Relaxed structures: P63/mmc MoTe2(0001) on R-3m MgAl2Se4(0001)

9 cells of MoTe2(0001) on 7 of MgAl2Se4(0001), with [1-210] along [41-50]; the film is strained by −3.6% and −3.6% in the plane and +3.1% along its normal. The learned potential PET-MAD placed the film on the substrate, for up to three pairs of terminations. DFT then relaxed up to 6 Å on each side of the interface, with the rest of the substrate held and the rest of the film rigid, and the same atoms of each slab alone.

The interface (28 Al, 14 Mg, 36 Mo, 56 Se and 72 Te atoms), relaxed in r2SCAN+rVV10:
206
Lattice="-1.9371 10.0654 0 -7.7483 -6.7102 0 0 0 64.8" pbc="T T F"
Se -7.745 -2.251 6.633
Se -3.871 -2.251 6.633
Se -5.808 1.104 6.633
Se -1.934 1.104 6.633
Se -7.745 4.459 6.633
Se -3.871 4.459 6.633
Se -1.934 7.814 6.633
Al -7.746 -4.488 7.693
Al -5.809 -1.133 7.693
Al -1.935 -1.133 7.693
Al -7.746 2.222 7.693
Al -3.872 2.222 7.693
Al -5.809 5.577 7.693
Al -1.935 5.577 7.693
Se -7.747 -4.474 9.976
Se -5.81 -1.119 9.976
Se -1.936 -1.119 9.976
Se -7.748 2.236 9.976
Se -3.873 2.236 9.976
Se -5.81 5.591 9.976
Se -1.936 5.591 9.976
Mg -7.748 -2.237 11.411
Mg -3.874 -2.237 11.411
Mg -5.811 1.118 11.411
Mg -1.937 1.118 11.411
Mg -7.748 4.473 11.411
Mg -3.874 4.473 11.411
Mg -1.937 7.829 11.411
Se -5.811 -3.355 12.843
Se -7.748 0 12.843
Se -3.874 0 12.843
Se 0 0 12.843
Se -5.811 3.355 12.843
Se -1.937 3.355 12.843
Se -3.874 6.71 12.843
Al -5.811 -3.355 15.128
Al -7.748 0 15.128
Al -3.874 0 15.128
Al 0 0 15.128
Al -5.811 3.355 15.128
Al -1.937 3.355 15.128
Al -3.874 6.71 15.128
Se -7.748 -2.237 16.18
Se -3.874 -2.237 16.18
Se -5.811 1.118 16.18
Se -1.937 1.118 16.18
Se -7.748 4.473 16.18
Se -3.874 4.473 16.18
Se -1.937 7.829 16.18
Se -5.811 -3.355 19.498
Se -7.748 0 19.498
Se -3.874 0 19.498
Se 0 0 19.498
Se -5.811 3.355 19.498
Se -1.937 3.355 19.498
Se -3.874 6.71 19.498
Al -7.748 -2.237 20.55
Al -3.874 -2.237 20.55
Al -5.811 1.118 20.55
Al -1.937 1.118 20.55
Al -7.748 4.473 20.55
Al -3.874 4.473 20.55
Al -1.937 7.829 20.55
Se -7.748 -2.237 22.835
Se -3.874 -2.237 22.835
Se -5.811 1.118 22.835
Se -1.937 1.118 22.835
Se -7.748 4.473 22.835
Se -3.874 4.473 22.835
Se -1.937 7.829 22.835
Mg -5.811 -3.355 24.267
Mg -7.748 0 24.267
Mg -3.874 0 24.267
Mg 0 0 24.267
Mg -5.811 3.355 24.267
Mg -1.937 3.355 24.267
Mg -3.874 6.71 24.267
Se -7.748 -4.471 25.697
Se -5.813 -1.121 25.695
Se -1.934 -1.12 25.694
Se -7.746 2.235 25.699
Se -3.876 2.236 25.697
Se -5.81 5.591 25.706
Se -1.936 5.593 25.695
Al -7.745 -4.469 27.98
Al -5.813 -1.127 27.978
Al -1.927 -1.125 27.977
Al -7.741 2.23 27.982
Al -3.877 2.233 27.98
Al -5.807 5.588 27.99
Al -1.932 5.592 27.979
Se -5.809 -3.357 29.043
Se -7.743 -0.006 29.043
Se -3.87 -0.014 29.012
Se -5.812 3.347 29.044
Se -9.676 3.361 29.021
Se -1.944 3.358 29.026
Se -3.861 6.707 29.038
Te -6.345 -1.694 32.714
Te -3.759 0.548 32.739
Te -6.992 1.658 32.713
Te -1.168 2.761 32.73
Te -4.398 3.894 32.717
Te -7.638 5.001 32.714
Te -1.829 6.124 32.711
Te -5.066 7.253 32.722
Te -2.484 9.473 32.733
Mo -6.982 -3.565 34.559
Mo -4.413 -1.322 34.565
Mo -7.639 -0.208 34.554
Mo -1.823 0.906 34.575
Mo -5.057 2.035 34.563
Mo -8.286 3.14 34.56
Mo -2.464 4.26 34.56
Mo -5.7 5.38 34.556
Mo -3.124 7.609 34.563
Te -6.349 -1.697 36.403
Te -3.767 0.542 36.411
Te -6.994 1.654 36.403
Te -1.171 2.775 36.408
Te -4.405 3.896 36.403
Te -7.635 5.006 36.401
Te -1.824 6.125 36.402
Te -5.06 7.244 36.404
Te -2.471 9.474 36.409
Te -7 -3.562 39.94
Te -4.417 -1.325 39.94
Te -7.646 -0.206 39.94
Te -1.835 0.912 39.94
Te -5.063 2.03 39.94
Te -8.292 3.149 39.94
Te -2.48 4.267 39.94
Te -5.709 5.385 39.94
Te -3.126 7.622 39.94
Mo -6.354 -1.697 41.785
Mo -3.771 0.54 41.785
Mo -6.999 1.658 41.785
Mo -1.188 2.777 41.785
Mo -4.417 3.895 41.785
Mo -7.645 5.013 41.785
Mo -1.834 6.132 41.785
Mo -5.062 7.25 41.785
Mo -2.479 9.487 41.785
Te -7 -3.561 43.63
Te -4.417 -1.324 43.63
Te -7.645 -0.206 43.63
Te -1.834 0.912 43.63
Te -5.063 2.031 43.63
Te -8.291 3.149 43.63
Te -2.48 4.268 43.63
Te -5.708 5.386 43.63
Te -3.126 7.623 43.63
Te -6.353 -1.701 47.282
Te -3.771 0.535 47.282
Te -6.999 1.654 47.282
Te -1.188 2.772 47.282
Te -4.416 3.891 47.282
Te -7.645 5.009 47.282
Te -1.833 6.127 47.282
Te -5.062 7.246 47.282
Te -2.479 9.482 47.282
Mo -7 -3.567 49.126
Mo -4.417 -1.33 49.126
Mo -7.646 -0.212 49.126
Mo -1.834 0.907 49.126
Mo -5.063 2.025 49.126
Mo -8.291 3.144 49.126
Mo -2.48 4.262 49.126
Mo -5.708 5.38 49.126
Mo -3.126 7.617 49.126
Te -6.354 -1.701 50.971
Te -3.771 0.536 50.971
Te -7 1.654 50.971
Te -1.189 2.773 50.971
Te -4.417 3.891 50.971
Te -7.646 5.009 50.971
Te -1.834 6.128 50.971
Te -5.063 7.246 50.971
Te -2.48 9.483 50.971
Te -7.005 -3.565 54.512
Te -4.423 -1.329 54.512
Te -7.651 -0.21 54.512
Te -1.84 0.908 54.512
Te -5.068 2.026 54.512
Te -8.297 3.145 54.512
Te -2.485 4.263 54.512
Te -5.714 5.382 54.512
Te -3.131 7.618 54.512
Mo -6.36 -1.701 56.356
Mo -3.777 0.536 56.356
Mo -7.006 1.654 56.356
Mo -1.194 2.773 56.356
Mo -4.423 3.891 56.356
Mo -7.652 5.009 56.356
Mo -1.84 6.128 56.356
Mo -5.069 7.246 56.356
Mo -2.486 9.483 56.356
Te -7.004 -3.564 58.195
Te -4.421 -1.327 58.195
Te -7.65 -0.209 58.195
Te -1.839 0.91 58.195
Te -5.067 2.028 58.195
Te -8.296 3.147 58.195
Te -2.484 4.265 58.195
Te -5.713 5.383 58.195
Te -3.13 7.62 58.195

The strained slab of P63/mmc MoTe2(0001) alone (36 Mo and 72 Te atoms), relaxed in r2SCAN+rVV10:
108
Lattice="-1.9371 10.0654 0 -7.7483 -6.7102 0 0 0 40.32" pbc="T T F"
Te -6.335 -1.704 7.423
Te -3.752 0.533 7.423
Te -6.98 1.652 7.423
Te -1.169 2.77 7.423
Te -4.397 3.888 7.423
Te -7.626 5.007 7.423
Te -1.815 6.125 7.423
Te -5.043 7.243 7.423
Te -2.46 9.48 7.423
Mo -6.982 -3.567 9.262
Mo -4.399 -1.33 9.262
Mo -7.628 -0.211 9.262
Mo -1.817 0.907 9.262
Mo -5.045 2.025 9.262
Mo -8.274 3.144 9.262
Mo -2.463 4.262 9.262
Mo -5.691 5.38 9.262
Mo -3.108 7.617 9.262
Te -6.337 -1.704 11.107
Te -3.754 0.533 11.106
Te -6.983 1.652 11.106
Te -1.172 2.77 11.107
Te -4.4 3.888 11.106
Te -7.628 5.006 11.106
Te -1.817 6.125 11.106
Te -5.046 7.243 11.106
Te -2.463 9.48 11.106
Te -6.978 -3.571 14.642
Te -4.396 -1.335 14.642
Te -7.624 -0.216 14.642
Te -1.813 0.902 14.642
Te -5.041 2.02 14.642
Te -8.27 3.139 14.642
Te -2.459 4.257 14.642
Te -5.687 5.376 14.642
Te -3.104 7.612 14.642
Mo -6.332 -1.707 16.486
Mo -3.749 0.53 16.486
Mo -6.978 1.649 16.486
Mo -1.166 2.767 16.486
Mo -4.395 3.885 16.486
Mo -7.623 5.004 16.486
Mo -1.812 6.122 16.486
Mo -5.04 7.24 16.486
Mo -2.458 9.477 16.486
Te -6.978 -3.571 18.332
Te -4.395 -1.334 18.332
Te -7.624 -0.216 18.332
Te -1.812 0.903 18.332
Te -5.041 2.021 18.332
Te -8.269 3.139 18.332
Te -2.458 4.258 18.332
Te -5.686 5.376 18.332
Te -3.104 7.613 18.332
Te -6.332 -1.711 21.984
Te -3.749 0.526 21.984
Te -6.977 1.644 21.984
Te -1.166 2.763 21.984
Te -4.394 3.881 21.984
Te -7.623 4.999 21.984
Te -1.812 6.118 21.984
Te -5.04 7.236 21.984
Te -2.457 9.473 21.984
Mo -6.978 -3.576 23.828
Mo -4.395 -1.34 23.828
Mo -7.624 -0.221 23.828
Mo -1.812 0.897 23.828
Mo -5.041 2.016 23.828
Mo -8.269 3.134 23.828
Mo -2.458 4.252 23.828
Mo -5.687 5.371 23.828
Mo -3.104 7.607 23.828
Te -6.332 -1.711 25.673
Te -3.75 0.526 25.673
Te -6.978 1.645 25.673
Te -1.167 2.763 25.673
Te -4.395 3.881 25.673
Te -7.624 5 25.673
Te -1.813 6.118 25.673
Te -5.041 7.236 25.673
Te -2.458 9.473 25.673
Te -6.983 -3.575 29.214
Te -4.401 -1.338 29.214
Te -7.629 -0.22 29.214
Te -1.818 0.898 29.214
Te -5.046 2.017 29.214
Te -8.275 3.135 29.214
Te -2.464 4.253 29.214
Te -5.692 5.372 29.214
Te -3.109 7.609 29.214
Mo -6.338 -1.711 31.058
Mo -3.756 0.526 31.058
Mo -6.984 1.645 31.058
Mo -1.173 2.763 31.058
Mo -4.401 3.881 31.058
Mo -7.63 5 31.058
Mo -1.818 6.118 31.058
Mo -5.047 7.236 31.058
Mo -2.464 9.473 31.058
Te -6.982 -3.573 32.897
Te -4.399 -1.336 32.897
Te -7.628 -0.218 32.897
Te -1.817 0.9 32.897
Te -5.045 2.019 32.897
Te -8.274 3.137 32.897
Te -2.462 4.255 32.897
Te -5.691 5.374 32.897
Te -3.108 7.611 32.897
